Relaxed structures from a DFT study of a vacancy of Al next to a vacancy of N in AlN (P63mc)

They can include metastable forms, forms that only their symmetry keeps from distorting, and reference structures, such as a clean host or a free molecule. Many lattices were held, and may come from another functional. Learned potentials proposed many of the starting structures, and made any amorphous part.

A supercell with the defect (79 Al and 79 N atoms, charge +3, net moment 3 μB), relaxed in HSE06:
158
Lattice="-12.4285 0 0 6.2142 -5.3817 9.9579 -1.5536 13.4542 0" pbc="T T T"
Al -12.433 1.775 0.008
Al -9.314 1.776 0.001
Al -6.216 1.797 0.013
Al -3.11 1.798 0.018
Al -4.661 4.48 0.001
Al -6.197 7.171 0.004
Al -7.758 9.88 0.014
Al -4.659 9.864 0.026
Al -12.426 12.562 0.008
Al -9.323 12.564 0.011
Al -6.212 12.564 0.01
Al -3.107 12.56 0.028
Al -10.877 6.279 1.786
N -10.875 -0.901 1.904
N -7.765 -0.898 1.905
N -4.656 -0.894 1.904
N -1.557 -0.9 1.914
N -9.319 1.79 1.904
N -6.21 1.796 1.909
N -3.108 1.793 1.909
N -0.003 1.787 1.906
N -10.876 4.457 1.871
N -7.768 4.485 1.901
N -4.657 4.484 1.904
N -1.55 4.477 1.879
N -9.299 7.19 1.872
N -6.212 7.174 1.902
N -3.111 7.182 1.881
N -0.024 7.192 1.869
N -10.867 9.868 1.878
N -7.765 9.87 1.909
N -4.661 9.868 1.913
N -1.562 9.87 1.886
Al -1.563 6.272 2.419
Al -0.001 8.984 2.423
Al -10.874 0.891 2.482
Al -7.758 0.896 2.486
Al -4.66 0.898 2.498
Al -1.563 0.893 2.492
Al -9.311 3.58 2.46
Al -6.207 3.584 2.491
Al -3.108 3.583 2.487
Al -0.012 3.579 2.458
Al -7.758 6.273 2.461
Al -4.653 6.276 2.476
Al -9.323 8.984 2.46
Al -6.212 8.969 2.486
Al -3.107 8.971 2.484
Al -10.872 11.664 2.482
Al -7.761 11.672 2.488
Al -4.665 11.663 2.502
Al -1.555 11.661 2.491
N -1.745 6.157 4.303
N 0.003 9.208 4.305
N -9.311 -1.783 4.385
N -6.204 -1.775 4.393
N -3.117 -1.795 4.405
N -0.005 -1.785 4.389
N -7.746 0.896 4.391
N -4.661 0.899 4.405
N -1.573 0.887 4.396
N 1.556 0.901 4.389
N -9.309 3.583 4.372
N -6.215 3.589 4.4
N -3.106 3.572 4.396
N -0.009 3.569 4.371
N -7.76 6.272 4.372
N -4.649 6.272 4.379
N -9.315 8.989 4.372
N -6.221 8.962 4.391
N -3.112 8.972 4.388
Al -7.758 -0.891 4.976
Al -4.655 -0.883 4.998
Al -1.565 -0.904 4.981
Al 1.553 -0.903 4.977
Al -9.292 1.742 4.968
Al -0.026 1.732 4.972
Al -6.201 1.794 4.993
Al -3.119 1.781 4.997
Al -1.559 4.427 5.008
Al -7.754 4.477 4.987
Al -4.654 4.481 4.975
Al -6.161 7.175 4.972
Al -3.141 7.211 5.002
Al -7.73 9.918 4.972
Al -4.667 9.87 4.981
Al -1.608 9.895 5.005
Al 1.596 9.907 5.01
Al 1.551 4.083 5.104
Al -8.979 7.38 5.105
N -6.224 -3.602 6.867
N -3.109 -3.596 6.877
N -0.007 -3.585 6.884
N 3.112 -3.586 6.884
N -7.771 -0.899 6.873
N -4.661 -0.892 6.919
N -1.551 -0.898 6.878
N 1.553 -0.896 6.874
N -6.206 1.792 6.915
N -3.114 1.788 6.918
N 0.005 1.807 6.866
N 3.104 1.803 6.863
N -7.772 4.49 6.875
N -4.657 4.494 6.874
N -1.546 4.482 6.882
N 1.557 4.487 6.871
N -9.324 7.172 6.871
N -6.224 7.174 6.865
N -3.111 7.181 6.881
N 0.004 7.176 7.13
Al -6.226 -1.802 7.458
Al -3.094 -1.805 7.46
Al 0 -1.786 7.474
Al 3.103 -1.781 7.472
Al -7.776 0.889 7.454
Al -4.661 0.894 7.504
Al -1.542 0.888 7.46
Al 1.553 0.892 7.463
Al -6.207 3.601 7.455
Al -3.114 3.595 7.461
Al -0.024 3.578 7.508
Al 3.138 3.574 7.494
Al -7.741 6.264 7.498
Al -4.665 6.284 7.472
Al -1.606 6.256 7.494
Al 1.594 6.256 7.508
Al -6.213 8.97 7.472
Al -3.11 8.973 7.486
Al -0.005 9.033 7.496
Al 3.098 8.996 7.509
N -4.663 -4.485 9.369
N -1.548 -4.487 9.376
N 1.555 -4.479 9.381
N 4.653 -4.493 9.381
N -6.233 -1.818 9.353
N -3.088 -1.812 9.36
N 0.004 -1.797 9.37
N 3.101 -1.8 9.364
N -1.529 0.891 9.357
N 1.552 0.893 9.359
N 4.636 0.89 9.352
N -6.222 3.619 9.353
N -3.096 3.614 9.355
N 0.004 3.59 9.383
N 3.103 3.592 9.368
N -7.773 6.291 9.372
N -4.662 6.291 9.363
N -1.553 6.282 9.381
N 1.563 6.272 9.38
N -4.662 0.898 9.524
Al -4.661 -0.996 9.892
Al 4.648 -0.91 9.94
Al -6.298 1.844 9.885
Al -3.024 1.842 9.895
Al 3.087 1.794 9.948
Al -4.657 4.505 9.941
Al -1.541 -0.905 9.953
Al 4.648 4.504 9.957

A supercell with the defect (79 Al and 79 N atoms, charge +3, net moment 1 μB), relaxed in HSE06:
158
Lattice="-12.4285 0 0 6.2142 -5.3817 9.9579 -1.5536 13.4542 0" pbc="T T T"
Al -12.434 1.775 0.008
Al -9.314 1.776 0.002
Al -6.216 1.797 0.012
Al -3.11 1.798 0.017
Al -4.66 4.481 0.002
Al -6.196 7.171 0.004
Al -7.758 9.881 0.013
Al -4.66 9.865 0.024
Al -1.565 9.885 0.001
Al -12.427 12.562 0.009
Al -9.323 12.564 0.01
Al -6.213 12.565 0.01
Al -3.108 12.56 0.027
Al -10.876 6.278 1.786
N -10.875 -0.901 1.904
N -7.765 -0.898 1.905
N -4.656 -0.894 1.903
N -1.557 -0.901 1.913
N -9.319 1.79 1.904
N -6.21 1.795 1.908
N -3.107 1.793 1.908
N -0.003 1.787 1.906
N -10.876 4.457 1.872
N -7.767 4.485 1.901
N -4.656 4.484 1.905
N -1.55 4.478 1.882
N -9.298 7.19 1.872
N -6.211 7.175 1.902
N -3.109 7.182 1.883
N -0.023 7.192 1.869
N -10.868 9.867 1.88
N -7.765 9.87 1.908
N -4.661 9.868 1.912
N -1.56 9.87 1.888
Al -1.56 6.274 2.423
Al 0 8.982 2.427
Al -10.874 0.891 2.483
Al -7.757 0.895 2.485
Al -4.66 0.898 2.498
Al -1.563 0.892 2.492
Al -9.31 3.58 2.461
Al -6.207 3.584 2.491
Al -3.107 3.583 2.488
Al -0.012 3.578 2.459
Al -7.757 6.273 2.461
Al -4.652 6.276 2.477
Al -9.322 8.985 2.46
Al -6.211 8.97 2.485
Al -3.108 8.972 2.485
Al -10.872 11.664 2.482
Al -7.761 11.672 2.488
Al -4.665 11.663 2.503
Al -1.555 11.661 2.491
N -1.739 6.16 4.31
N 0.004 9.201 4.313
N -9.311 -1.784 4.385
N -6.204 -1.774 4.393
N -3.117 -1.795 4.405
N -0.005 -1.786 4.389
N -7.746 0.897 4.391
N -4.661 0.899 4.405
N -1.573 0.887 4.396
N 1.556 0.9 4.39
N -9.309 3.583 4.373
N -6.214 3.589 4.4
N -3.105 3.572 4.397
N -0.009 3.569 4.371
N -7.759 6.272 4.373
N -4.648 6.272 4.38
N -9.314 8.989 4.372
N -6.221 8.962 4.391
N -3.113 8.973 4.388
Al -7.758 -0.891 4.976
Al -4.655 -0.883 4.998
Al -1.565 -0.904 4.981
Al 1.554 -0.904 4.978
Al -9.292 1.741 4.968
Al -0.026 1.731 4.972
Al -6.201 1.794 4.993
Al -3.119 1.781 4.997
Al -1.558 4.427 5.009
Al -7.754 4.477 4.987
Al -4.654 4.481 4.976
Al -6.161 7.175 4.972
Al -3.141 7.211 5.004
Al -7.729 9.918 4.973
Al -4.667 9.871 4.982
Al -1.609 9.894 5.007
Al 1.597 9.907 5.011
Al 1.551 4.082 5.104
Al -8.979 7.38 5.104
N -6.224 -3.601 6.867
N -3.109 -3.596 6.878
N -0.008 -3.583 6.885
N 3.113 -3.584 6.885
N -7.77 -0.898 6.874
N -4.662 -0.892 6.919
N -1.551 -0.898 6.878
N 1.553 -0.896 6.874
N -6.206 1.792 6.916
N -3.114 1.789 6.918
N 0.005 1.807 6.866
N 3.104 1.803 6.863
N -7.772 4.49 6.876
N -4.658 4.494 6.875
N -1.547 4.481 6.883
N 1.557 4.487 6.871
N -9.323 7.173 6.87
N -6.224 7.174 6.866
N -3.113 7.181 6.882
N 0.001 7.178 7.111
Al -6.226 -1.802 7.458
Al -3.095 -1.805 7.461
Al 0 -1.785 7.475
Al 3.103 -1.78 7.473
Al -7.776 0.889 7.455
Al -4.661 0.894 7.505
Al -1.542 0.888 7.46
Al 1.553 0.893 7.464
Al -6.207 3.601 7.456
Al -3.115 3.595 7.462
Al -0.024 3.578 7.508
Al 3.138 3.574 7.495
Al -7.742 6.264 7.499
Al -4.666 6.284 7.473
Al -1.607 6.257 7.49
Al 1.592 6.257 7.501
Al -6.214 8.97 7.473
Al -3.111 8.974 7.487
Al -0.006 9.034 7.492
Al 3.099 8.997 7.509
N -4.663 -4.485 9.369
N -1.548 -4.487 9.377
N 1.555 -4.48 9.378
N 4.653 -4.493 9.381
N -6.233 -1.818 9.354
N -3.088 -1.812 9.36
N 0.004 -1.796 9.371
N 3.102 -1.799 9.365
N -1.528 0.891 9.357
N 1.553 0.893 9.36
N 4.636 0.89 9.352
N -6.222 3.618 9.353
N -3.097 3.615 9.356
N 0.004 3.59 9.383
N 3.103 3.592 9.369
N -7.774 6.291 9.372
N -4.662 6.291 9.364
N -1.553 6.283 9.377
N 1.561 6.273 9.374
N -4.662 0.898 9.524
Al -4.661 -0.996 9.893
Al 4.648 -0.909 9.942
Al -6.297 1.844 9.886
Al -3.024 1.842 9.895
Al 3.088 1.794 9.95
Al -4.657 4.504 9.942
Al -1.541 -0.905 9.953
